Relaxed surfaces of Y2Ti2O5S2 (I4/mmm)

Miller indices refer to the conventional cell with roughly a = 3.8 Å, c = 23.1 Å. A slab's termination, or an adsorbate's site, needn't be the most stable one. Unless it was free, the lattice is the bulk crystal's, which may come from another functional.

A (100) slab (30 O, 12 S, 12 Ti and 12 Y atoms), relaxed in r2SCAN:
66
Lattice="3.7565 0 0 0 22.8842 0 0 0 24.6914" pbc="T T F"
O 0 0 7.501
O 1.878 2.175 7.489
S 0 4.742 7.474
S 0 18.142 7.474
O 1.878 20.709 7.489
Ti 0 1.81 7.703
O 1.878 8.755 7.697
O 1.878 14.129 7.697
Ti 0 21.074 7.703
Y 0 7.457 7.929
Y 0 15.427 7.929
O 1.878 11.442 9.177
Y 1.878 3.867 9.325
Y 1.878 19.017 9.325
O 0 2.261 9.443
Ti 1.878 9.629 9.366
Ti 1.878 13.256 9.366
O 0 20.623 9.443
O 0 9.144 9.538
O 0 13.74 9.538
S 1.878 6.665 9.737
S 1.878 16.219 9.737
O 0 0 11.346
O 1.878 2.231 11.346
O 1.878 20.653 11.346
Ti 0 1.792 11.447
S 0 4.605 11.353
O 1.878 9.256 11.393
O 1.878 13.628 11.393
S 0 18.279 11.353
Ti 0 21.092 11.447
Y 0 7.704 11.513
Y 0 15.18 11.513
Y 1.878 3.738 13.178
Ti 1.878 9.65 13.244
Ti 1.878 13.234 13.244
Y 1.878 19.146 13.178
O 0 2.186 13.299
S 1.878 6.837 13.339
O 0 9.211 13.345
O 1.878 11.442 13.345
O 0 13.673 13.345
S 1.878 16.047 13.339
O 0 20.698 13.299
S 0 4.777 14.954
S 0 18.107 14.954
O 1.878 2.298 15.153
O 1.878 9.181 15.249
O 1.878 13.703 15.249
O 1.878 20.586 15.153
Ti 0 1.813 15.325
Ti 0 21.071 15.325
Y 0 7.575 15.366
Y 0 15.309 15.366
O 0 0 15.514
Y 1.878 3.985 16.762
Y 1.878 18.9 16.762
O 0 2.687 16.995
Ti 1.878 9.632 16.988
Ti 1.878 13.252 16.988
O 0 20.197 16.995
S 1.878 6.7 17.217
O 0 9.267 17.202
O 1.878 11.442 17.19
O 0 13.617 17.202
S 1.878 16.184 17.217

A (100) slab (45 O, 18 S, 18 Ti and 18 Y atoms), relaxed in r2SCAN with the first 33 atoms held:
99
Lattice="3.7565 0 0 0 22.8842 0 0 0 30.3262" pbc="T T F"
O 0 2.262 13.285
Y 1.878 3.797 13.285
S 1.878 6.759 13.285
O 0 9.18 13.285
Ti 1.878 9.653 13.285
O 1.878 11.442 13.285
Ti 1.878 13.231 13.285
O 0 13.705 13.285
S 1.878 16.126 13.285
Y 1.878 19.088 13.285
O 0 20.622 13.285
O 0 0 15.163
Ti 0 1.789 15.163
O 1.878 2.262 15.163
S 0 4.684 15.163
Y 0 7.645 15.163
O 1.878 9.18 15.163
O 1.878 13.705 15.163
Y 0 15.239 15.163
S 0 18.201 15.163
O 1.878 20.622 15.163
Ti 0 21.095 15.163
O 0 2.262 17.041
Y 1.878 3.797 17.041
S 1.878 6.759 17.041
O 0 9.18 17.041
Ti 1.878 9.653 17.041
O 1.878 11.442 17.041
Ti 1.878 13.231 17.041
O 0 13.705 17.041
S 1.878 16.126 17.041
Y 1.878 19.088 17.041
O 0 20.622 17.041
O 0 0 7.49
O 1.878 2.164 7.503
S 0 4.714 7.48
S 0 18.17 7.48
O 1.878 20.721 7.503
Ti 0 1.811 7.704
O 1.878 8.756 7.692
O 1.878 14.128 7.692
Ti 0 21.073 7.704
Y 0 7.465 7.902
Y 0 15.419 7.902
O 1.878 11.442 9.207
Y 1.878 3.869 9.35
Y 1.878 19.015 9.35
Ti 1.878 9.627 9.381
Ti 1.878 13.257 9.381
O 0 2.25 9.455
O 0 9.134 9.52
O 0 13.75 9.52
O 0 20.634 9.455
S 1.878 6.646 9.698
S 1.878 16.238 9.698
O 0 0 11.386
Ti 0 1.805 11.419
O 1.878 2.23 11.37
S 0 4.604 11.378
O 1.878 9.216 11.378
O 1.878 13.668 11.378
S 0 18.28 11.378
O 1.878 20.655 11.37
Ti 0 21.08 11.419
Y 0 7.698 11.456
Y 0 15.187 11.456
O 0 0 18.94
Ti 0 1.805 18.907
S 0 4.604 18.948
Y 0 7.698 18.87
O 1.878 9.216 18.948
O 1.878 13.668 18.948
Y 0 15.187 18.87
S 0 18.28 18.948
Ti 0 21.08 18.907
O 1.878 2.23 18.956
O 1.878 20.655 18.956
S 1.878 6.646 20.628
S 1.878 16.238 20.628
O 0 9.134 20.806
O 0 13.75 20.806
O 0 2.25 20.871
Ti 1.878 9.627 20.945
Ti 1.878 13.257 20.945
O 0 20.634 20.871
Y 1.878 3.869 20.977
Y 1.878 19.015 20.977
O 1.878 11.442 21.119
Y 0 7.465 22.424
Y 0 15.419 22.424
Ti 0 1.811 22.623
O 1.878 8.756 22.634
O 1.878 14.128 22.634
Ti 0 21.073 22.623
O 0 0 22.836
O 1.878 2.164 22.824
S 0 4.714 22.846
S 0 18.17 22.846
O 1.878 20.721 22.824
